Relaxed structures from a DFT study of a free-standing (001) film of 6 cation layers cut from anatase (I41/amd) TiO2; 2×2 cell, with 1 H2O taken up on each face per 57 Å² cell

They can include metastable forms, forms that only their symmetry keeps from distorting, and reference structures, such as a clean host or a free molecule. Many lattices were held, and may come from another functional. Learned potentials proposed many of the starting structures, and made any amorphous part.

A film (4 H, 50 O and 24 Ti atoms), relaxed in r2SCAN+rVV10:
78
Lattice="7.5494 0 0 0 7.5494 0 0 0 31" pbc="T T F"
H 3.777 3.748 6.987
H 3.778 1.672 7.763
O 3.778 3.182 7.762
O 3.778 0.719 8.076
O 3.778 5.585 8.991
O 0.004 1.723 9.067
O 0.005 5.473 9.076
Ti 3.779 3.921 9.48
Ti 3.779 7.314 9.535
Ti 0.004 0.062 9.616
Ti 0.004 3.805 9.605
O 1.935 3.586 9.938
O 5.623 3.586 9.937
O 1.897 7.42 9.975
O 5.661 7.42 9.975
O 0.004 0.093 11.528
O 3.779 0.06 11.52
O 0.004 3.84 11.495
O 3.779 3.842 11.526
Ti 1.921 3.754 11.915
Ti 5.637 3.753 11.916
Ti 1.908 7.539 11.926
Ti 5.65 7.538 11.927
O 1.901 1.893 12.332
O 5.657 1.893 12.332
O 1.89 5.663 12.323
O 5.668 5.663 12.324
O 1.891 3.773 13.902
O 5.673 3.772 13.903
O 1.895 7.548 13.912
O 5.669 7.547 13.912
Ti 1.893 1.886 14.311
Ti 5.67 1.886 14.311
Ti 1.893 5.659 14.306
Ti 5.67 5.659 14.308
O 0.007 1.885 14.709
O 3.781 1.889 14.709
O 0.007 5.662 14.711
O 3.781 5.658 14.709
O 1.894 1.884 16.293
O 5.669 1.88 16.292
O 1.894 5.657 16.291
O 5.669 5.661 16.292
Ti 0.007 1.883 16.69
Ti 3.78 1.883 16.69
Ti 0.008 5.66 16.695
Ti 3.78 5.66 16.693
O 0.006 3.771 17.088
O 3.782 3.771 17.088
O 0.011 7.546 17.098
O 3.778 7.546 17.097
O 3.791 1.876 18.669
O 7.548 1.876 18.669
O 0.009 5.656 18.677
O 3.781 5.656 18.676
Ti 3.812 0.016 19.085
Ti 7.529 0.016 19.085
Ti 3.799 3.781 19.073
Ti 7.541 3.78 19.074
O 1.895 3.677 19.472
O 5.67 3.71 19.48
O 1.895 7.479 19.506
O 5.67 7.477 19.474
O 0.003 3.899 21.025
O 3.788 3.9 21.025
O 3.826 0.184 21.063
O 7.514 0.184 21.063
Ti 1.895 3.708 21.384
Ti 1.896 7.514 21.396
Ti 5.67 4.006 21.466
Ti 5.67 7.398 21.519
O 1.896 2.048 21.933
O 1.895 5.847 21.924
O 5.67 5.734 22.01
O 5.67 3.049 22.923
O 5.671 0.587 23.239
H 5.671 2.096 23.237
H 5.671 0.02 24.013

A film (4 H, 50 O and 24 Ti atoms), relaxed in r2SCAN+rVV10:
78
Lattice="7.5494 0 0 0 7.5494 0 0 0 30.3" pbc="T T F"
H 7.542 3.75 7.01
H 0.003 1.671 7.785
O 0.001 3.181 7.782
O 0.005 0.718 8.098
O 7.546 5.582 9.014
O 3.775 1.72 9.09
O 3.78 5.47 9.097
Ti 0.001 3.918 9.503
Ti 3.778 0.058 9.636
Ti 3.777 3.803 9.625
Ti 0.002 7.312 9.557
O 1.846 3.587 9.957
O 5.707 3.581 9.959
O 1.885 7.411 9.996
O 5.67 7.42 9.995
O 0.003 0.057 11.542
O 3.777 0.085 11.548
O 0.002 3.833 11.548
O 3.777 3.838 11.515
Ti 1.86 3.749 11.935
Ti 5.692 3.748 11.938
Ti 1.874 7.53 11.946
Ti 5.681 7.533 11.947
O 1.884 1.887 12.348
O 1.889 5.658 12.348
O 5.665 5.659 12.343
O 5.67 1.887 12.356
O 1.895 3.767 13.921
O 5.664 3.767 13.924
O 1.893 7.541 13.935
O 5.667 7.541 13.935
Ti 1.897 1.88 14.324
Ti 5.663 1.88 14.335
Ti 1.894 5.651 14.334
Ti 5.665 5.653 14.331
O 0.005 1.886 14.727
O 3.78 1.883 14.733
O 0.007 5.65 14.739
O 3.778 5.649 14.738
O 1.893 1.896 16.302
O 5.666 1.883 16.322
O 1.892 5.644 16.328
O 5.667 5.658 16.307
Ti 0.012 1.889 16.701
Ti 3.77 1.884 16.719
Ti 0.001 5.657 16.724
Ti 3.782 5.652 16.726
O 3.794 3.766 17.131
O 7.54 3.771 17.126
O 0.003 7.548 17.107
O 3.773 7.544 17.109
O 0.107 1.891 18.681
O 3.7 1.886 18.705
O 3.875 5.651 18.706
O 7.48 5.657 18.716
Ti 7.503 0.015 19.083
Ti 3.858 3.758 19.124
Ti 7.508 3.756 19.107
Ti 3.84 7.545 19.097
O 5.674 0.117 19.461
O 5.685 3.701 19.523
O 1.902 3.89 19.514
O 1.887 7.427 19.471
O 3.766 7.509 21.035
O 0.029 0.118 21.059
O 0.027 3.599 21.101
O 3.798 3.708 21.102
Ti 1.871 7.404 21.321
Ti 1.884 3.869 21.352
Ti 5.693 3.957 21.647
Ti 5.669 7.407 21.575
O 1.854 5.631 21.87
O 2.073 1.832 22.017
O 5.767 5.653 22.043
H 2.999 1.826 22.311
O 5.55 0.798 22.939
O 5.656 3.218 23.226
H 5.637 2.193 23.29

A film (4 H, 50 O and 24 Ti atoms), relaxed in r2SCAN+rVV10:
78
Lattice="7.5494 0 0 0 7.5494 0 0 0 30.8" pbc="T T F"
H 7.37 0.998 7.009
O 7.424 0.074 7.279
H 1.259 2.06 8.69
O 3.656 2.047 8.828
O 0.294 2.153 8.784
O 7.507 5.585 8.911
O 3.829 5.716 8.877
Ti 7.515 7.373 9.074
Ti 3.776 3.694 9.419
Ti 3.771 7.414 9.361
Ti 7.544 3.887 9.547
O 1.85 0.035 9.649
O 5.686 0.143 9.663
O 5.687 3.705 9.778
O 1.907 3.933 9.825
O 3.772 7.489 11.229
O 7.545 7.504 11.283
O 3.794 3.697 11.355
O 0.007 3.815 11.421
Ti 1.825 0.025 11.631
Ti 5.715 0.024 11.638
Ti 1.928 3.81 11.77
Ti 5.65 3.782 11.782
O 1.877 1.887 12.091
O 5.682 1.874 12.116
O 1.921 5.684 12.12
O 5.637 5.669 12.099
O 1.874 0.015 13.67
O 5.674 0.001 13.675
O 1.915 3.786 13.714
O 5.645 3.776 13.709
Ti 1.89 1.875 14.08
Ti 5.664 1.859 14.096
Ti 1.892 5.702 14.09
Ti 5.662 5.692 14.087
O 0.003 1.9 14.486
O 3.777 1.872 14.485
O 0.002 5.666 14.486
O 3.778 5.693 14.494
O 1.89 1.884 16.066
O 5.665 1.88 16.071
O 1.889 5.682 16.075
O 5.665 5.678 16.07
Ti 0.006 1.895 16.467
Ti 3.774 1.893 16.467
Ti 0.004 5.67 16.472
Ti 3.776 5.671 16.475
O 0.004 0.007 16.877
O 3.775 0.007 16.881
O 0.003 3.781 16.865
O 3.777 3.781 16.863
O 3.784 1.887 18.447
O 7.547 1.887 18.447
O 0.001 5.665 18.456
O 3.78 5.664 18.458
Ti 3.806 0.026 18.864
Ti 7.524 0.025 18.862
Ti 3.794 3.789 18.853
Ti 7.535 3.789 18.853
O 1.89 3.689 19.25
O 5.665 3.717 19.258
O 1.89 7.486 19.283
O 5.665 7.492 19.252
O 3.82 0.195 20.842
O 7.51 0.193 20.841
O 3.784 3.905 20.804
O 7.546 3.909 20.804
Ti 1.89 3.717 21.162
Ti 5.665 4.017 21.245
Ti 1.89 7.523 21.173
Ti 5.665 7.411 21.296
O 1.889 2.056 21.711
O 1.891 5.855 21.701
O 5.664 5.746 21.785
O 5.666 3.069 22.709
O 5.668 0.603 23.014
H 5.667 2.114 23.015
H 5.665 0.039 23.791
